Relaxed structures from a DFT study of these cases:
- Sn on Ga's site with added H near the interface of amorphous Al2O3 on amorphous InGaZnO4
- Sn on Ga's site near the interface of amorphous Al2O3 on amorphous InGaZnO4

They can include metastable forms and reference structures, such as a clean host or a free molecule. Learned potentials proposed many of the starting structures, and made any amorphous part.

A periodic cell (Al52Ga19HIn20O158SnZn20, charge +2), relaxed in r2SCAN:
271
Lattice="11 0 0 0 11 0 0 0 25.6374" pbc="T T T"
O 7.586 9.485 0.249
Ga 8.291 3.72 0.312
O 0.279 9.922 0.254
In 2.58 3.946 0.505
Zn 6.914 0.247 0.637
Zn 3.556 0.535 0.657
O 5.717 7.188 0.668
Ga 5.707 5.303 1.075
O 8.997 5.29 1.069
In 10.962 6.134 1.117
In 3.589 7.509 1.074
O 1.4 7.719 1.133
In 9.422 9.092 1.075
O 5.887 3.22 1.19
O 3.855 5.379 1.346
O 3.101 2.187 1.63
O 9.062 2.629 1.628
Zn 10.964 2.884 1.632
O 3.383 9.81 1.59
O 0.424 0.97 1.762
Zn 1.508 9.657 1.812
O 0.937 4.454 2.159
O 5.865 0.264 2.341
O 9.676 7.5 2.519
Ga 5.86 2.083 2.57
O 8.867 10.532 2.582
O 6.44 5.545 2.871
Zn 8.496 5.756 2.915
Ga 10.437 0.29 3.141
O 4.363 7.709 3.082
Ga 2.893 1.975 3.418
Zn 8.886 2.811 3.533
O 0.475 9.704 3.489
In 4.374 9.887 3.453
O 1.135 6.697 3.701
O 7.181 2.047 3.879
O 4.64 2.654 3.874
Zn 5.031 4.654 3.938
Ga 1.402 4.851 3.918
Ga 10.807 7.952 3.904
O 2.978 0.329 4.193
O 9.378 4.511 4.245
In 7.493 10.892 4.235
Zn 2.946 7.114 4.25
In 6.108 7.312 4.258
O 1.711 2.989 4.355
O 3.263 5.178 4.548
O 6.114 9.37 4.464
O 10.152 1.429 4.557
O 7.983 6.896 5.034
Zn 1.665 10.102 5.01
O 3.056 8.802 5.16
Ga 5.769 2.352 5.469
O 6.181 4.18 5.546
Zn 0.114 2.913 5.59
O 10.749 8.112 5.708
O 8.868 10.115 5.665
O 0.874 4.857 5.846
In 8.315 4.979 5.936
O 6.614 0.837 5.999
O 5.145 6.782 6.128
In 2.812 3.963 6.274
O 4.136 2.244 6.52
Zn 0.302 6.495 6.562
In 8.787 8.229 6.595
In 9.931 0.496 6.755
O 1.025 10.661 6.778
In 4.003 8.238 6.915
Zn 2.711 0.879 7.016
O 1.499 2.508 7.135
O 9.746 2.611 7.056
Zn 5.681 5.25 7.265
O 9.489 6.272 7.362
O 4.332 10.195 7.461
O 1.92 7.6 7.583
O 7.518 4.42 7.776
O 7.109 8.804 7.785
In 6.478 10.834 7.777
O 3.966 4.452 8.013
Ga 0.993 9.227 7.983
O 8.485 0.385 8.359
Ga 4.372 2.644 8.438
In 8.105 2.552 8.517
O 10.271 8.869 8.502
O 6.074 1.933 8.564
In 0.244 3.059 8.72
O 3.335 1.135 8.995
Zn 8.671 5.476 8.983
O 5.912 6.013 9.114
O 10.939 1.024 9.235
Zn 1.961 6.742 9.249
Ga 3.991 10.229 9.304
O 2.072 9.797 9.418
In 6.491 7.969 9.528
O 4.398 8.312 9.604
O 9.508 3.818 9.682
Zn 1.644 0.662 9.928
O 1.634 3.89 10.026
O 5.705 10.594 10.009
Ga 4.705 5.148 10.147
Ga 9.992 7.907 10.065
O 8.327 7.024 10.202
In 9.397 0.173 10.348
O 0.35 6.71 10.343
O 4.52 3.307 10.362
Zn 5.971 1.591 10.545
O 7.931 1.722 10.607
O 3.106 6.135 10.592
H 2.389 9.443 10.894
Ga 2.854 3.021 11.212
O 9.739 9.315 11.253
O 2.143 1.393 11.62
Sn 4.152 7.588 11.609
In 9.138 2.952 11.738
In 1.048 5.199 11.688
O 2.978 9.361 11.705
O 5.419 5.934 11.827
Zn 7.576 6.348 12.012
O 5.859 8.576 12.108
Zn 5.548 10.466 12.206
O 10.092 0.919 12.289
O 5.205 1.302 12.297
O 10.989 3.489 12.379
O 8.191 4.643 12.469
O 2.781 4.214 12.593
Ga 0.833 1.238 12.901
Ga 9.748 8.98 13.084
O 8.257 7.811 13.216
Zn 4.371 4.897 13.37
O 3.268 7.418 13.37
O 0.451 8.231 13.417
Ga 2.14 9.089 13.38
O 0.297 5.595 13.614
Ga 5.986 2.053 13.738
O 7.862 2.194 13.735
Ga 6.683 8.479 13.898
O 1.454 10.76 13.862
O 5.911 3.873 13.958
Al 7.751 4.122 14.096
O 6.391 10.273 14.115
Al 10.977 3.94 14.177
O 0.558 2.217 14.426
O 9.502 10.021 14.568
Al 0.506 6.938 14.658
In 9.358 1.131 14.875
O 9.35 3.786 14.957
O 7.437 5.654 15.036
O 3.038 9.227 15.067
O 5.668 7.642 15.247
O 4.117 5.708 15.258
Al 3.618 7.519 15.276
O 5.38 1.502 15.42
O 1.951 6.745 15.586
Al 1.905 10.476 15.625
O 3.048 3.378 15.75
O 10.145 7.28 15.696
Al 6.23 10.975 15.733
Al 5.798 5.736 15.827
O 0.702 4.253 15.91
Al 2.446 5.039 16.012
Al 1.344 2.507 16.102
Al 8.566 6.543 16.132
Al 9.781 9.047 16.081
O 7.875 0.339 16.289
O 2.227 1.02 16.299
O 8.105 8.332 16.301
Al 4.563 2.782 16.421
O 0.429 9.726 16.357
O 10.47 1.903 16.634
Al 9.668 3.551 16.775
O 5.695 4.154 16.767
O 5.489 9.782 16.791
Al 6.466 8.261 16.965
O 8.867 5.16 17.228
O 7.986 2.834 17.324
O 3.909 7.678 17.258
O 6.654 6.431 17.361
Al 7.202 4.365 17.677
O 2.7 10.189 17.677
O 2.467 5.237 17.785
Al 7.87 1.17 17.855
O 4.26 1.974 17.937
Al 4.148 9.326 17.851
O 1.518 2.628 18.043
Al 0.958 9.622 18.069
Al 2.604 1.078 18.154
Al 2.699 6.887 18.328
O 10.293 3.56 18.53
O 1.345 7.977 18.522
O 10.153 9.135 18.533
O 6.432 0.539 18.65
Al 10.852 1.818 18.656
Al 1.145 4.336 18.669
O 6.712 8.524 18.726
O 0.853 0.242 18.823
O 9.287 0.855 18.835
O 0.104 5.781 18.883
Al 9.439 5.093 19.236
Al 7.182 6.822 19.189
O 8.925 6.879 19.317
Al 10.683 7.475 19.267
O 7.43 4.798 19.367
Al 5.08 1.541 19.486
O 4.516 9.363 19.631
Al 9.453 10.316 19.677
Al 6.344 9.99 19.817
O 3.308 0.912 19.89
O 3.427 6.752 19.932
O 1.879 4.265 20.345
O 0.442 1.947 20.444
O 5.914 6.422 20.369
O 5.97 2.829 20.451
O 7.964 10.179 20.519
Al 0.955 0.226 20.722
Al 4.808 7.79 20.747
Al 6.124 4.652 20.818
O 2.045 9.778 20.845
O 5.538 0.379 20.888
O 9.751 4.751 20.953
O 0.094 7.504 20.995
Al 3.729 10.496 20.953
Al 2.935 5.502 21.076
O 10.432 10.383 21.09
Al 1.296 3.018 21.484
O 6.164 8.81 21.465
O 4.362 4.599 21.651
Al 6.586 1.683 21.821
Al 0.04 5.811 21.827
Al 1.644 8.197 21.779
O 3.589 8.251 22.015
O 8.256 2.357 22.243
O 1.804 6.304 22.164
Al 7.572 9.625 22.15
O 7.177 4.876 22.313
Al 8.862 4.21 22.4
O 0.985 0.498 22.534
O 2.685 2.478 22.513
O 0.423 3.994 22.633
O 3.848 10.941 22.764
Al 4.133 3.393 22.933
Al 10.595 10.258 22.879
O 6.976 0.121 23.008
O 9.046 9.09 22.997
O 5.603 2.423 23.129
O 9.78 5.956 23.109
Al 2.455 0.871 23.313
O 0.757 8.88 23.281
O 5.018 6.451 23.622
Al 4.144 7.925 23.639
Al 6.573 5.774 23.725
Al 5.338 10.839 23.733
Al 9.271 7.479 23.776
Al 8.702 1.727 23.859
O 9.991 0.534 24.195
O 9.31 3.542 24.203
O 7.576 7.177 24.208
Al 0.098 3.935 24.329
O 5.366 9.137 24.259
O 4.063 3.49 24.703
O 2.831 8.069 24.773
O 2.138 0.537 24.971
Al 5.717 2.662 25.021
Al 1.048 8.41 25.013
O 6.688 4.609 25.102
O 5.196 0.824 25.221
O 7.503 1.957 25.173
O 1.019 5.145 25.197
O 10.27 7.677 25.236
Al 6.562 8.235 25.216
O 0.57 2.579 25.353
Al 0.435 0.75 25.513

A periodic cell (Al52Ga19HIn20O158SnZn20, charge +2), relaxed in r2SCAN:
271
Lattice="11 0 0 0 11 0 0 0 25.6374" pbc="T T T"
O 7.583 9.475 0.243
Ga 8.294 3.72 0.316
O 0.274 9.915 0.256
In 2.578 3.942 0.495
Zn 6.922 0.242 0.64
Zn 3.549 0.527 0.649
O 5.724 7.176 0.667
Ga 5.706 5.293 1.08
O 8.995 5.289 1.089
In 10.962 6.13 1.144
In 3.591 7.497 1.053
O 1.399 7.709 1.136
In 9.416 9.074 1.078
O 5.877 3.212 1.19
O 3.852 5.371 1.342
O 3.103 2.187 1.621
O 9.056 2.631 1.639
Zn 10.959 2.884 1.633
O 3.366 9.791 1.563
O 0.413 0.968 1.763
Zn 1.49 9.638 1.824
O 0.935 4.444 2.175
O 5.851 0.252 2.342
Ga 5.832 2.077 2.57
O 9.653 7.503 2.552
O 8.831 10.54 2.555
O 6.427 5.529 2.887
Zn 8.489 5.743 2.938
Ga 10.399 0.294 3.124
O 4.359 7.68 3.066
Ga 2.866 1.99 3.406
In 4.346 9.866 3.424
Zn 8.85 2.816 3.541
O 0.429 9.704 3.486
O 1.08 6.676 3.714
O 7.153 2.034 3.875
O 4.616 2.654 3.885
Ga 1.371 4.83 3.949
Zn 5.009 4.651 3.952
Ga 10.776 7.957 3.954
O 2.973 0.334 4.135
Zn 2.906 7.09 4.18
In 7.443 10.87 4.201
O 9.343 4.5 4.282
In 6.093 7.296 4.269
O 1.677 2.965 4.371
O 6.059 9.355 4.483
O 10.115 1.418 4.561
O 3.237 5.159 4.572
O 2.978 8.816 5.05
Zn 1.642 10.186 4.967
O 7.946 6.877 5.09
Ga 5.72 2.333 5.48
Zn 0.092 2.905 5.623
O 6.176 4.151 5.567
O 8.79 10.072 5.648
O 10.728 8.11 5.765
O 0.855 4.837 5.865
O 6.587 0.826 5.984
In 8.302 4.961 5.995
O 5.089 6.774 6.122
In 2.783 3.948 6.326
O 4.11 2.215 6.571
Zn 0.327 6.479 6.63
In 9.825 0.509 6.684
In 8.744 8.206 6.652
O 0.944 10.706 6.722
In 3.908 8.261 6.798
Zn 2.673 0.847 7.104
O 9.703 2.622 7.069
O 1.477 2.481 7.162
Zn 5.63 5.217 7.228
O 9.491 6.231 7.377
O 1.888 7.604 7.537
O 4.243 10.169 7.463
In 6.445 10.802 7.733
Ga 0.876 9.207 7.812
O 7.43 4.48 7.875
O 7.086 8.776 7.87
O 3.974 4.407 8.057
O 8.473 0.407 8.354
Ga 4.359 2.58 8.504
In 8.059 2.569 8.539
O 10.185 8.866 8.461
O 6.057 1.871 8.614
In 0.25 2.99 8.778
H 5.019 6.898 8.937
Zn 8.701 5.495 9.015
O 3.313 1.025 9.079
O 5.67 6.174 9.085
O 10.994 0.98 9.346
O 1.995 9.58 9.344
Ga 3.931 10.127 9.34
Zn 1.996 7.41 9.481
O 4.408 8.264 9.622
O 9.496 3.807 9.675
In 6.607 8.412 9.841
O 5.774 10.471 9.879
O 1.664 3.821 10.031
Zn 1.642 0.388 10.063
Ga 9.951 7.936 10.054
Ga 4.509 5.111 10.159
O 8.274 7.054 10.202
In 9.39 0.21 10.372
O 4.487 3.273 10.367
O 0.336 6.811 10.357
Zn 6.014 1.378 10.581
O 7.937 1.723 10.632
O 3.013 6.239 10.61
Ga 2.834 2.931 11.228
O 9.647 9.343 11.242
In 1.11 5.233 11.598
O 2.127 1.317 11.652
In 9.13 2.987 11.747
Sn 4.194 7.606 11.662
O 5.36 5.89 11.78
O 3.397 9.551 11.855
Zn 7.545 6.368 12.005
O 6.008 8.523 12.036
O 5.18 1.287 12.296
O 10.969 3.567 12.324
O 10.067 0.945 12.412
O 8.143 4.661 12.443
O 2.805 4.194 12.544
Zn 5.009 10.418 12.575
Ga 0.839 1.239 12.948
Ga 9.796 8.988 13.072
O 8.324 7.794 13.238
O 0.526 8.294 13.349
Ga 2.242 9.175 13.314
Zn 4.347 4.889 13.377
O 3.244 7.403 13.378
O 0.448 5.626 13.579
Ga 5.968 2.08 13.711
O 7.838 2.223 13.729
Ga 6.753 8.492 13.881
O 1.465 10.773 13.896
O 5.9 3.892 13.961
Al 0.028 3.995 14.124
Al 7.747 4.136 14.081
O 6.275 10.247 14.122
O 0.73 2.351 14.369
Al 0.586 6.996 14.592
O 9.496 10.015 14.558
In 9.323 1.127 14.824
O 9.386 3.83 14.884
O 7.444 5.661 15.024
O 3.104 9.262 15.044
O 5.702 7.654 15.222
O 4.122 5.731 15.258
Al 3.634 7.54 15.276
O 5.348 1.512 15.392
O 1.965 6.792 15.617
O 10.184 7.295 15.602
Al 1.941 10.47 15.646
Al 6.189 10.989 15.737
O 3.051 3.418 15.756
Al 5.806 5.751 15.822
O 0.677 4.284 15.948
Al 2.437 5.074 16.021
Al 1.375 2.531 16.073
Al 8.623 6.542 16.061
Al 9.811 9.039 16.054
O 7.845 0.35 16.246
O 2.248 1.034 16.29
O 8.144 8.315 16.297
Al 4.567 2.807 16.411
O 0.452 9.712 16.351
O 10.486 1.906 16.536
Al 9.738 3.589 16.707
O 5.715 4.16 16.751
O 5.504 9.78 16.803
Al 6.496 8.261 16.956
O 8.899 5.184 17.189
O 8.026 2.85 17.261
O 3.923 7.683 17.255
O 6.643 6.436 17.361
Al 7.238 4.376 17.637
O 2.708 10.186 17.65
Al 7.885 1.191 17.81
O 2.481 5.245 17.793
Al 4.158 9.324 17.849
O 4.272 1.988 17.925
O 1.521 2.628 18.029
Al 2.616 1.088 18.138
Al 0.965 9.618 18.067
Al 2.714 6.894 18.327
O 10.303 3.557 18.495
O 1.36 7.979 18.534
O 10.166 9.132 18.533
O 6.455 0.561 18.631
Al 10.867 1.823 18.641
Al 1.152 4.338 18.656
O 6.741 8.533 18.719
O 0.867 0.244 18.811
O 9.305 0.853 18.786
O 0.113 5.781 18.882
Al 9.448 5.087 19.224
Al 7.197 6.821 19.169
O 7.453 4.789 19.338
O 8.937 6.874 19.321
Al 10.69 7.473 19.27
Al 5.098 1.55 19.47
O 4.529 9.363 19.624
Al 9.459 10.325 19.659
Al 6.36 9.998 19.801
O 3.323 0.913 19.87
O 3.445 6.751 19.929
O 1.883 4.263 20.338
O 0.446 1.948 20.432
O 5.984 2.83 20.447
O 5.935 6.419 20.358
O 7.974 10.203 20.512
Al 0.962 0.226 20.711
Al 4.825 7.788 20.741
Al 6.141 4.651 20.803
O 2.058 9.782 20.841
O 5.548 0.381 20.871
O 9.765 4.739 20.944
Al 3.743 10.503 20.941
O 0.103 7.504 20.997
Al 2.945 5.499 21.066
O 10.438 10.386 21.076
Al 1.298 3.018 21.478
O 6.179 8.811 21.454
O 4.373 4.597 21.642
Al 6.593 1.681 21.816
Al 0.049 5.808 21.819
Al 1.655 8.197 21.775
O 3.6 8.247 22.008
Al 7.582 9.629 22.139
O 8.264 2.354 22.243
O 1.815 6.299 22.157
O 7.187 4.872 22.306
Al 8.872 4.208 22.394
O 0.988 0.499 22.523
O 2.692 2.475 22.502
O 0.427 3.988 22.635
O 3.856 10.943 22.755
Al 4.141 3.39 22.923
Al 10.601 10.258 22.868
O 6.978 0.117 23.004
O 9.053 9.088 22.988
O 5.611 2.42 23.125
O 9.786 5.953 23.099
Al 2.459 0.87 23.304
O 0.761 8.88 23.279
O 5.025 6.445 23.624
Al 4.145 7.915 23.633
Al 6.58 5.764 23.722
Al 5.341 10.832 23.732
Al 9.276 7.476 23.769
Al 8.706 1.727 23.86
O 9.996 0.533 24.19
O 9.312 3.543 24.208
O 7.582 7.169 24.203
Al 0.098 3.934 24.331
O 5.362 9.129 24.258
O 4.065 3.486 24.694
O 2.825 8.05 24.762
O 2.134 0.533 24.962
Al 5.717 2.655 25.018
Al 1.043 8.402 25.012
O 6.693 4.601 25.105
O 5.197 0.817 25.22
O 7.506 1.951 25.176
O 1.012 5.143 25.209
O 10.269 7.667 25.238
Al 6.562 8.224 25.208
O 0.569 2.575 25.356
Al 0.433 0.744 25.51

A periodic cell (Al52Ga19HIn20O158SnZn20, charge +2), relaxed in HSE06:
271
Lattice="11 0 0 0 11 0 0 0 25.6374" pbc="T T T"
O 7.581 9.475 0.22
O 0.269 9.915 0.222
Ga 8.314 3.77 0.296
In 2.592 3.944 0.5
Zn 6.949 0.258 0.595
Zn 3.545 0.568 0.602
O 5.675 7.224 0.661
Ga 5.686 5.329 1.049
In 9.416 9.084 1.031
O 8.988 5.327 1.099
In 3.549 7.509 1.071
O 1.383 7.725 1.121
O 5.847 3.229 1.164
In 10.963 6.131 1.154
O 3.837 5.393 1.316
O 3.359 9.826 1.506
O 3.071 2.186 1.636
O 9.085 2.664 1.584
Zn 10.991 2.867 1.596
O 0.428 0.947 1.734
Zn 1.483 9.674 1.805
O 0.937 4.431 2.181
O 5.866 0.295 2.294
O 9.665 7.548 2.501
O 8.849 10.577 2.479
Ga 5.836 2.115 2.552
O 6.338 5.584 2.849
Zn 8.415 5.851 2.927
Ga 10.414 0.278 3.099
O 4.191 7.771 3.125
In 4.38 9.938 3.311
Ga 2.849 1.939 3.423
Zn 8.859 2.86 3.474
O 0.465 9.719 3.504
O 1.063 6.669 3.673
O 7.173 2.066 3.824
O 4.597 2.619 3.867
Zn 4.949 4.642 3.885
Ga 1.37 4.837 3.947
Ga 10.79 7.969 3.902
O 2.954 0.251 4.125
In 7.41 10.915 4.093
O 9.309 4.54 4.233
Zn 2.838 7.114 4.349
In 5.918 7.328 4.298
O 6.057 9.381 4.344
O 1.706 2.96 4.403
O 10.155 1.455 4.504
O 3.211 5.163 4.572
O 7.831 6.869 4.911
Zn 1.663 10.097 5.077
O 8.79 10.085 5.44
Ga 5.672 2.38 5.485
O 6.093 4.202 5.493
O 2.773 8.626 5.465
Zn 0.121 2.938 5.646
O 10.614 8.069 5.698
O 6.519 0.843 5.904
O 0.841 4.861 5.875
In 8.209 4.989 5.876
O 5.04 6.857 6.193
In 2.79 3.944 6.314
In 8.617 8.217 6.397
In 9.835 0.493 6.476
O 4.122 2.254 6.608
Zn 0.197 6.494 6.645
O 0.869 10.65 6.812
O 9.775 2.57 7.089
Zn 2.706 0.841 7.175
O 1.507 2.512 7.241
Zn 5.614 5.283 7.232
In 3.783 8.129 7.176
O 9.286 6.334 7.302
O 4.165 10.205 7.429
In 6.329 10.818 7.63
O 7.442 4.329 7.679
O 7.106 8.846 7.691
O 1.632 7.447 7.866
O 3.955 4.477 8.011
O 8.427 0.447 8.082
Ga 0.93 9.21 8.067
In 8.1 2.567 8.533
Ga 4.362 2.678 8.579
O 6.071 1.966 8.704
In 0.165 3.054 8.74
O 10.172 9.117 8.688
Zn 8.351 5.588 8.897
O 3.366 1.137 9.103
O 6.021 6.072 9.085
Ga 3.909 10.202 9.32
O 4.33 8.295 9.432
O 2.016 9.868 9.399
Zn 1.668 6.277 9.492
In 6.445 8.16 9.503
O 10.932 1.238 9.716
O 9.451 4.016 9.659
O 5.794 10.406 9.732
In 9.411 10.903 9.834
O 1.316 4.255 10.047
Zn 1.7 0.625 10.134
Ga 4.749 5.245 10.101
O 8.203 7.137 10.204
Ga 9.835 8.018 10.152
O 4.276 3.48 10.393
Zn 6.117 1.207 10.527
O 8.099 1.469 10.52
O 0.026 6.725 10.456
O 3.219 6.217 10.56
Ga 2.569 3.405 11.184
O 9.66 9.454 11.312
In 10.45 5.035 11.428
Sn 4.149 7.687 11.545
O 2.096 1.696 11.662
O 5.482 5.993 11.796
O 3.377 9.594 11.834
In 9.107 2.309 12.033
Zn 7.473 6.384 11.992
O 5.923 8.59 12.014
O 5.353 1.253 12.251
O 10.812 3.306 12.414
O 8.452 4.725 12.378
Zn 5.041 10.406 12.554
O 2.838 4.369 12.743
H 2.134 5.025 12.889
O 10.193 0.753 12.97
Ga 1.003 1.271 13.071
Ga 9.809 9.076 13.134
O 8.324 7.83 13.199
Zn 4.549 5.059 13.338
O 3.335 7.418 13.33
Ga 2.289 9.144 13.328
O 0.394 5.529 13.432
O 0.548 8.31 13.35
Ga 6.008 2.103 13.69
O 7.895 2.199 13.764
O 6.056 3.923 13.784
Ga 6.727 8.501 13.799
O 1.666 10.794 13.927
Al 7.884 4.17 14.014
O 6.309 10.255 14.128
Al 0.084 3.945 14.185
O 1.048 2.486 14.386
Al 0.61 6.913 14.466
O 9.504 9.868 14.742
O 9.447 3.822 14.912
In 9.404 0.96 14.967
O 7.521 5.642 15.011
O 3.183 9.219 15.057
Al 3.689 7.51 15.244
O 5.802 7.649 15.231
O 4.223 5.729 15.25
O 5.39 1.534 15.363
O 2.016 6.712 15.469
O 10.281 7.195 15.583
Al 2.063 10.445 15.683
Al 6.208 10.986 15.725
O 3.137 3.438 15.836
Al 5.892 5.763 15.834
O 0.73 4.298 15.989
Al 2.497 5.074 16.037
Al 8.718 6.487 16.048
Al 1.489 2.551 16.114
Al 9.946 8.905 16.179
O 7.837 0.368 16.276
O 2.322 1.026 16.324
Al 4.639 2.797 16.439
O 8.277 8.2 16.43
O 0.576 9.66 16.36
O 10.568 1.897 16.512
Al 9.783 3.561 16.724
O 5.808 4.131 16.699
O 5.577 9.758 16.803
Al 6.593 8.24 16.949
O 8.939 5.155 17.209
O 3.935 7.66 17.242
O 8.088 2.833 17.306
O 6.654 6.401 17.385
Al 7.289 4.362 17.641
O 2.795 10.173 17.661
Al 7.911 1.182 17.844
O 2.509 5.265 17.8
Al 4.237 9.286 17.843
O 4.344 1.976 17.944
O 1.581 2.622 18.047
Al 1.06 9.604 18.076
Al 2.682 1.077 18.154
Al 2.765 6.894 18.353
O 10.359 3.537 18.499
O 10.212 9.105 18.465
Al 10.927 1.807 18.642
Al 1.18 4.34 18.645
O 1.404 7.965 18.561
O 6.494 0.543 18.661
O 6.756 8.507 18.724
O 0.925 0.228 18.805
O 9.365 0.821 18.757
O 0.133 5.771 18.872
Al 9.478 5.077 19.223
Al 7.226 6.798 19.171
O 7.48 4.776 19.344
O 8.967 6.862 19.332
Al 10.722 7.454 19.267
Al 5.142 1.528 19.492
O 4.567 9.346 19.627
Al 9.501 10.29 19.624
Al 6.393 9.975 19.809
O 3.373 0.898 19.874
O 3.494 6.74 19.945
O 1.901 4.271 20.335
O 0.486 1.931 20.425
O 5.973 6.408 20.373
O 6.011 2.822 20.458
O 8.021 10.176 20.491
Al 0.993 0.21 20.703
Al 6.166 4.642 20.811
Al 4.868 7.779 20.755
O 2.088 9.772 20.831
O 5.588 0.368 20.887
O 9.795 4.725 20.939
Al 3.775 10.479 20.939
O 0.131 7.495 20.987
O 10.476 10.351 21.042
Al 2.97 5.494 21.072
O 6.216 8.813 21.45
Al 1.313 3.023 21.467
O 4.391 4.587 21.646
Al 6.619 1.685 21.825
Al 0.072 5.806 21.811
Al 1.678 8.192 21.77
O 3.627 8.255 22.003
Al 7.612 9.64 22.127
O 8.282 2.367 22.243
O 1.837 6.302 22.151
O 7.205 4.873 22.311
Al 8.893 4.226 22.392
O 0.996 0.485 22.504
O 2.7 2.47 22.488
O 0.455 3.997 22.631
O 3.869 10.948 22.739
Al 10.618 10.247 22.846
Al 4.149 3.378 22.918
O 7.006 0.122 22.997
O 9.074 9.088 22.973
O 5.62 2.418 23.122
O 9.79 5.959 23.073
Al 2.465 0.863 23.277
O 0.778 8.875 23.262
O 5.046 6.466 23.611
Al 4.148 7.924 23.637
Al 6.593 5.778 23.712
Al 5.358 10.845 23.705
Al 9.284 7.477 23.755
Al 8.723 1.746 23.856
O 10.002 0.538 24.16
O 9.329 3.563 24.199
O 7.589 7.182 24.2
O 5.365 9.146 24.234
Al 0.119 3.929 24.323
O 4.065 3.482 24.685
O 2.825 8.038 24.758
O 2.133 0.532 24.928
Al 5.724 2.657 25.009
Al 1.043 8.4 24.999
O 6.701 4.636 25.109
O 5.21 0.824 25.195
O 7.514 1.977 25.158
O 1.01 5.123 25.232
O 10.279 7.665 25.214
Al 6.548 8.234 25.191
O 0.579 2.561 25.325
Al 0.436 0.737 25.476
